Relaxed structures: P-3m1 MgI2(0001) on R-3m KPrS2(0001)

2 cells of MgI2(0001) on 2 of KPrS2(0001), with [11-20] along [1-210]; the film is strained by +1.2% and +1.2% in the plane and −0.5% along its normal. The learned potential PET-MAD placed the film on the substrate, for up to three pairs of terminations. DFT then relaxed up to 6 Å on each side of the interface, with the rest of the substrate held and the rest of the film rigid, and the same atoms of each slab alone.

The interface (12 I, 6 K, 6 Mg, 6 Pr and 12 S atoms), relaxed in r2SCAN+rVV10:
42
Lattice="4.2073 0 0 0 7.2872 0 0 0 56" pbc="T T F"
K 2.101 3.674 7.572
S 4.205 2.463 9.335
S 2.102 6.048 9.401
Pr 2.1 1.196 10.895
Pr 4.202 4.875 10.977
S 4.205 0.03 12.507
S 2.102 3.614 12.511
K 0 2.429 14.578
K 2.104 6.073 14.578
S 2.104 1.214 16.68
S 0 4.858 16.68
Pr 0 0 18.227
Pr 2.104 3.644 18.227
S 0 2.429 19.775
S 2.104 6.073 19.775
K 2.104 1.214 21.877
K 0 4.858 21.877
S 2.105 3.669 23.969
S 0.001 7.262 23.978
Pr 0.001 2.406 25.486
Pr 2.105 6.098 25.56
S 2.105 1.231 27.046
S 0.002 4.838 27.099
K 2.107 3.604 28.811
I 2.118 6.087 31.537
I 0.013 2.393 31.566
Mg 2.118 1.187 33.237
Mg 0.014 4.864 33.179
I 2.118 3.638 34.847
I 0.015 7.271 34.873
I 0.019 2.419 38.392
I 2.123 6.062 38.392
Mg 2.123 1.207 40.042
Mg 0.02 4.85 40.042
I 2.124 3.635 41.691
I 0.02 7.279 41.691
I 0.013 2.412 45.21
I 2.116 6.056 45.21
Mg 2.116 1.2 46.853
Mg 0.013 4.843 46.853
I 2.118 3.629 48.489
I 0.015 7.273 48.489

The strained slab of P-3m1 MgI2(0001) alone (12 I and 6 Mg atoms), relaxed in r2SCAN+rVV10:
18
Lattice="4.2073 0 0 0 7.2872 0 0 0 30.24" pbc="T T F"
I 0.021 2.424 6.673
I 2.13 6.069 6.671
Mg 2.126 1.211 8.311
Mg 0.025 4.854 8.312
I 2.13 3.638 9.958
I 0.021 7.286 9.957
I 0.025 2.426 13.472
I 2.128 6.069 13.472
Mg 2.129 1.214 15.122
Mg 0.025 4.857 15.122
I 2.129 3.642 16.771
I 0.025 7.286 16.771
I 0.018 2.419 20.29
I 2.122 6.063 20.29
Mg 2.122 1.207 21.934
Mg 0.018 4.851 21.934
I 2.124 3.636 23.569
I 0.02 7.28 23.569
